Relaxed structures from a DFT study of these cases:
- a 2-atom Ta cluster on Ir(111)
- a single Ta adatom on Ir(111)
- a 3-atom Ta cluster on Ir(111)
- a 4-atom Ta cluster on Ir(111)
- a 5-atom Ta cluster on Ir(111)
- a 6-atom Ta cluster on Ir(111)

They can include metastable forms and reference structures, such as a clean host or a free molecule. Learned potentials proposed many of the starting structures, and made any amorphous part.

A slab (Ir64Ta6), relaxed in r2SCAN+rVV10 with the first 32 atoms held:
70
Lattice="10.8442 0 0 5.4221 9.3913 0 0 0 25.1" pbc="T T F"
Ir 1.356 0.783 2
Ir 4.067 0.783 2
Ir 6.778 0.783 2
Ir 9.489 0.783 2
Ir 2.711 3.13 2
Ir 5.422 3.13 2
Ir 8.133 3.13 2
Ir 10.844 3.13 2
Ir 4.067 5.478 2
Ir 6.778 5.478 2
Ir 9.489 5.478 2
Ir 12.2 5.478 2
Ir 5.422 7.826 2
Ir 8.133 7.826 2
Ir 10.844 7.826 2
Ir 13.555 7.826 2
Ir 2.711 1.565 4.214
Ir 5.422 1.565 4.214
Ir 8.133 1.565 4.214
Ir 10.844 1.565 4.214
Ir 4.067 3.913 4.214
Ir 6.778 3.913 4.214
Ir 9.489 3.913 4.214
Ir 12.2 3.913 4.214
Ir 5.422 6.261 4.214
Ir 8.133 6.261 4.214
Ir 10.844 6.261 4.214
Ir 13.555 6.261 4.214
Ir 6.778 8.609 4.214
Ir 9.489 8.609 4.214
Ir 12.2 8.609 4.214
Ir 14.911 8.609 4.214
Ir 5.431 -0.001 6.401
Ir 8.129 0.01 6.371
Ir 1.36 2.347 6.389
Ir 9.483 2.338 6.415
Ir 4.07 2.356 6.401
Ir 6.784 2.352 6.396
Ir 2.708 4.686 6.375
Ir 5.429 4.687 6.371
Ir 8.122 4.695 6.415
Ir 10.826 4.685 6.367
Ir 6.769 7.043 6.406
Ir 9.49 7.048 6.388
Ir 12.19 7.045 6.376
Ir 4.085 7.054 6.383
Ir 5.417 9.384 6.407
Ir 8.131 9.39 6.378
Ir 4.095 0.799 8.566
Ir 1.442 0.853 8.632
Ir 2.716 3.134 8.592
Ir 8.139 3.134 8.578
Ir 10.848 3.149 8.577
Ir 4.011 5.496 8.577
Ir 9.507 5.472 8.577
Ir 12.172 5.462 8.632
Ir 10.85 7.829 8.592
Ir 13.543 7.77 8.577
Ir 8.238 7.865 8.631
Ir 6.757 0.796 8.697
Ir 9.485 0.831 8.714
Ir 5.423 3.107 8.697
Ir 6.817 5.452 8.714
Ir 5.433 7.833 8.798
Ta 5.193 4.848 10.632
Ta 13.57 9.116 10.632
Ta 0.188 0.252 10.657
Ta 13.442 6.195 10.694
Ta 7.086 7.089 10.657
Ta 4.648 7.382 11.751

A slab (Ir64Ta6, net moment 2 μB), relaxed in RPBE with the first 32 atoms held:
70
Lattice="10.9924 0 0 5.4962 9.5197 0 0 0 25.4431" pbc="T T F"
Ir 1.375 0.794 2.027
Ir 4.122 0.794 2.027
Ir 6.871 0.794 2.027
Ir 9.619 0.794 2.027
Ir 2.748 3.173 2.027
Ir 5.496 3.173 2.027
Ir 8.244 3.173 2.027
Ir 10.992 3.173 2.027
Ir 4.122 5.553 2.027
Ir 6.871 5.553 2.027
Ir 9.619 5.553 2.027
Ir 12.367 5.553 2.027
Ir 5.496 7.933 2.027
Ir 8.244 7.933 2.027
Ir 10.992 7.933 2.027
Ir 13.74 7.933 2.027
Ir 2.748 1.586 4.272
Ir 5.496 1.586 4.272
Ir 8.244 1.586 4.272
Ir 10.992 1.586 4.272
Ir 4.122 3.966 4.272
Ir 6.871 3.966 4.272
Ir 9.619 3.966 4.272
Ir 12.367 3.966 4.272
Ir 5.496 6.347 4.272
Ir 8.244 6.347 4.272
Ir 10.992 6.347 4.272
Ir 13.74 6.347 4.272
Ir 6.871 8.727 4.272
Ir 9.619 8.727 4.272
Ir 12.367 8.727 4.272
Ir 15.115 8.727 4.272
Ir 2.733 0.009 6.453
Ir 5.511 0.009 6.453
Ir 1.39 2.381 6.481
Ir 4.122 2.384 6.474
Ir 6.854 2.381 6.481
Ir 9.618 2.38 6.481
Ir 2.76 4.767 6.487
Ir 5.484 4.767 6.487
Ir 8.236 4.773 6.481
Ir 11.001 4.773 6.481
Ir 4.122 7.126 6.487
Ir 6.867 7.138 6.474
Ir 9.618 7.123 6.453
Ir 12.37 7.138 6.474
Ir 5.504 9.506 6.482
Ir 13.733 9.506 6.482
Ir 4.122 0.723 8.727
Ir 1.364 0.799 8.688
Ir 6.881 0.799 8.688
Ir 9.618 0.818 8.679
Ir 8.265 3.161 8.679
Ir 10.972 3.161 8.679
Ir 9.618 5.541 8.688
Ir 8.305 7.968 8.727
Ir 10.932 7.968 8.727
Ir 2.683 3.16 8.84
Ir 5.561 3.16 8.84
Ir 6.914 5.504 8.84
Ir 12.323 5.504 8.84
Ir 5.475 7.996 8.84
Ir 13.762 7.996 8.84
Ir 4.122 5.553 8.857
Ta 4.122 2.242 10.676
Ta 6.99 7.209 10.676
Ta 12.247 7.208 10.676
Ta 2.764 4.769 11.053
Ta 5.48 4.769 11.053
Ta 4.122 7.121 11.053

A slab (Ir64Ta6, net moment 1.6 μB), relaxed in PBEsol with the first 32 atoms held:
70
Lattice="10.834 0 0 5.417 9.3825 0 0 0 25.0764" pbc="T T F"
Ir 1.355 0.782 1.998
Ir 4.063 0.782 1.998
Ir 6.772 0.782 1.998
Ir 9.48 0.782 1.998
Ir 2.708 3.127 1.998
Ir 5.417 3.127 1.998
Ir 8.125 3.127 1.998
Ir 10.834 3.127 1.998
Ir 4.063 5.473 1.998
Ir 6.772 5.473 1.998
Ir 9.48 5.473 1.998
Ir 12.188 5.473 1.998
Ir 5.417 7.819 1.998
Ir 8.125 7.819 1.998
Ir 10.834 7.819 1.998
Ir 13.542 7.819 1.998
Ir 2.708 1.564 4.21
Ir 5.417 1.564 4.21
Ir 8.125 1.564 4.21
Ir 10.834 1.564 4.21
Ir 4.063 3.909 4.21
Ir 6.772 3.909 4.21
Ir 9.48 3.909 4.21
Ir 12.189 3.909 4.21
Ir 5.417 6.255 4.21
Ir 8.125 6.255 4.21
Ir 10.834 6.255 4.21
Ir 13.542 6.255 4.21
Ir 6.772 8.601 4.21
Ir 9.48 8.601 4.21
Ir 12.188 8.601 4.21
Ir 14.897 8.601 4.21
Ir 2.695 0.008 6.367
Ir 5.431 0.008 6.367
Ir 1.367 2.346 6.392
Ir 4.063 2.35 6.386
Ir 6.759 2.346 6.392
Ir 9.48 2.346 6.392
Ir 2.719 4.697 6.395
Ir 5.407 4.697 6.395
Ir 8.12 4.702 6.392
Ir 10.84 4.702 6.392
Ir 4.063 7.026 6.395
Ir 6.768 7.035 6.386
Ir 9.48 7.021 6.367
Ir 12.192 7.035 6.386
Ir 5.423 9.372 6.392
Ir 13.536 9.372 6.392
Ir 4.063 0.716 8.597
Ir 1.346 0.787 8.571
Ir 6.78 0.787 8.571
Ir 9.48 0.804 8.559
Ir 8.145 3.116 8.559
Ir 10.815 3.116 8.559
Ir 9.48 5.463 8.571
Ir 8.182 7.851 8.597
Ir 10.777 7.851 8.597
Ir 2.648 3.117 8.695
Ir 5.477 3.117 8.695
Ir 6.81 5.426 8.695
Ir 12.149 5.426 8.695
Ir 4.063 5.473 8.711
Ir 5.396 7.876 8.695
Ir 13.564 7.876 8.695
Ta 4.062 2.217 10.531
Ta 6.882 7.101 10.531
Ta 12.077 7.101 10.531
Ta 2.721 4.699 10.884
Ta 5.405 4.698 10.884
Ta 4.063 7.023 10.884

A slab (Ir64Ta6), relaxed in RPBE with the first 32 atoms held:
70
Lattice="10.9924 0 0 5.4962 9.5197 0 0 0 25.4431" pbc="T T F"
Ir 1.375 0.794 2.027
Ir 4.122 0.794 2.027
Ir 6.871 0.794 2.027
Ir 9.619 0.794 2.027
Ir 2.748 3.173 2.027
Ir 5.496 3.173 2.027
Ir 8.244 3.173 2.027
Ir 10.992 3.173 2.027
Ir 4.122 5.553 2.027
Ir 6.871 5.553 2.027
Ir 9.619 5.553 2.027
Ir 12.367 5.553 2.027
Ir 5.496 7.933 2.027
Ir 8.244 7.933 2.027
Ir 10.992 7.933 2.027
Ir 13.74 7.933 2.027
Ir 2.748 1.586 4.272
Ir 5.496 1.586 4.272
Ir 8.244 1.586 4.272
Ir 10.992 1.586 4.272
Ir 4.122 3.966 4.272
Ir 6.871 3.966 4.272
Ir 9.619 3.966 4.272
Ir 12.367 3.966 4.272
Ir 5.496 6.347 4.272
Ir 8.244 6.347 4.272
Ir 10.992 6.347 4.272
Ir 13.74 6.347 4.272
Ir 6.871 8.727 4.272
Ir 9.619 8.727 4.272
Ir 12.367 8.727 4.272
Ir 15.115 8.727 4.272
Ir 5.506 0 6.486
Ir 8.241 0.01 6.456
Ir 1.378 2.378 6.473
Ir 4.127 2.388 6.486
Ir 6.878 2.384 6.482
Ir 9.612 2.368 6.499
Ir 2.746 4.75 6.459
Ir 10.974 4.749 6.45
Ir 5.503 4.752 6.455
Ir 8.231 4.76 6.499
Ir 6.86 7.139 6.492
Ir 9.619 7.144 6.473
Ir 12.357 7.143 6.459
Ir 4.141 7.151 6.468
Ir 5.491 9.511 6.492
Ir 8.242 9.518 6.463
Ir 4.154 0.811 8.679
Ir 2.753 3.175 8.703
Ir 8.252 3.177 8.691
Ir 10.998 3.194 8.688
Ir 9.638 5.547 8.688
Ir 4.064 5.57 8.694
Ir 10.996 7.937 8.703
Ir 13.726 7.873 8.694
Ir 6.853 0.806 8.822
Ir 9.617 0.843 8.837
Ir 1.462 0.867 8.753
Ir 5.499 3.151 8.822
Ir 6.913 5.526 8.837
Ir 12.338 5.537 8.752
Ir 8.352 7.973 8.754
Ir 5.508 7.939 8.925
Ta 0.196 0.239 10.805
Ta 5.259 4.932 10.776
Ta 13.633 6.284 10.835
Ta 7.178 7.184 10.804
Ta 13.773 9.229 10.776
Ta 4.719 7.483 11.919

A slab (Ir64Ta6), relaxed in PBEsol with the first 32 atoms held:
70
Lattice="10.834 0 0 5.417 9.3825 0 0 0 25.0764" pbc="T T F"
Ir 1.355 0.782 1.998
Ir 4.063 0.782 1.998
Ir 6.772 0.782 1.998
Ir 9.48 0.782 1.998
Ir 2.708 3.127 1.998
Ir 5.417 3.127 1.998
Ir 8.125 3.127 1.998
Ir 10.834 3.127 1.998
Ir 4.063 5.473 1.998
Ir 6.772 5.473 1.998
Ir 9.48 5.473 1.998
Ir 12.188 5.473 1.998
Ir 5.417 7.819 1.998
Ir 8.125 7.819 1.998
Ir 10.834 7.819 1.998
Ir 13.542 7.819 1.998
Ir 2.708 1.564 4.21
Ir 5.417 1.564 4.21
Ir 8.125 1.564 4.21
Ir 10.834 1.564 4.21
Ir 4.063 3.909 4.21
Ir 6.772 3.909 4.21
Ir 9.48 3.909 4.21
Ir 12.189 3.909 4.21
Ir 5.417 6.255 4.21
Ir 8.125 6.255 4.21
Ir 10.834 6.255 4.21
Ir 13.542 6.255 4.21
Ir 6.772 8.601 4.21
Ir 9.48 8.601 4.21
Ir 12.188 8.601 4.21
Ir 14.897 8.601 4.21
Ir 2.707 -0.001 6.375
Ir 5.425 0 6.398
Ir 8.121 0.01 6.367
Ir 1.357 2.345 6.385
Ir 6.777 2.349 6.395
Ir 9.475 2.337 6.408
Ir 4.067 2.353 6.398
Ir 2.704 4.681 6.37
Ir 5.424 4.683 6.367
Ir 8.115 4.691 6.408
Ir 10.816 4.681 6.363
Ir 4.081 7.047 6.376
Ir 6.763 7.036 6.402
Ir 9.481 7.04 6.385
Ir 12.177 7.038 6.37
Ir 5.412 9.376 6.402
Ir 1.437 0.849 8.619
Ir 4.09 0.797 8.559
Ir 2.713 3.13 8.585
Ir 8.132 3.131 8.571
Ir 10.838 3.144 8.568
Ir 4.008 5.491 8.562
Ir 9.496 5.468 8.568
Ir 12.162 5.458 8.619
Ir 10.839 7.821 8.585
Ir 13.531 7.762 8.562
Ir 8.225 7.857 8.619
Ir 6.754 0.793 8.682
Ir 9.478 0.827 8.696
Ir 5.418 3.107 8.682
Ir 6.809 5.448 8.695
Ir 5.424 7.823 8.783
Ta 5.185 4.851 10.623
Ta 13.565 9.101 10.623
Ta 0.187 0.237 10.651
Ta 13.434 6.192 10.682
Ta 7.069 7.08 10.651
Ta 4.646 7.374 11.728
